Relaxed surfaces of La2Sc2O5 (Imma)

Miller indices refer to the conventional cell with roughly a = 5.7 Å, b = 16.2 Å, c = 5.8 Å. A slab's termination, or an adsorbate's site, needn't be the most stable one. Unless it was free, the lattice is the bulk crystal's, which may come from another functional.

A (010) slab with C added as an adsorbate (CLa4O10Sc4), relaxed in RPBE with the first 10 atoms held:
19
Lattice="5.7887 0 0 0 5.8045 0 0 0 21.8006" pbc="T T F"
La 2.894 0.04 6.684
O 0 0.704 6.67
O 2.894 2.198 6.67
La 0 2.862 6.684
O 1.447 4.353 8.111
O 4.341 4.353 8.111
Sc 0 0 8.665
Sc 2.894 2.902 8.665
O 1.447 1.451 9.218
O 4.341 1.451 9.218
O 0.213 5.199 10.711
La 2.775 0.079 10.774
O 2.732 3.47 10.849
La 0.063 2.818 11.001
O 4.26 1.236 12.186
O 1.513 1.284 12.481
Sc 5.702 5.778 12.711
Sc 3.12 2.77 12.786
C 4.913 3.876 13.145

A (010) slab with C added as an adsorbate (CLa4O10Sc4), relaxed in RPBE with the first 10 atoms held:
19
Lattice="5.7887 0 0 0 5.8045 0 0 0 21.8006" pbc="T T F"
La 2.894 0.04 6.684
O 0 0.704 6.67
O 2.894 2.198 6.67
La 0 2.862 6.684
O 1.447 4.353 8.111
O 4.341 4.353 8.111
Sc 0 0 8.665
Sc 2.894 2.902 8.665
O 1.447 1.451 9.218
O 4.341 1.451 9.218
O 3.13 3.487 10.744
O 5.553 5.219 10.744
La 2.962 0.059 10.865
La 5.721 2.843 10.865
O 1.447 1.451 12.144
O 4.341 1.451 12.461
Sc 0.133 0.074 12.713
Sc 2.762 2.828 12.713
C 1.447 4.353 13.143
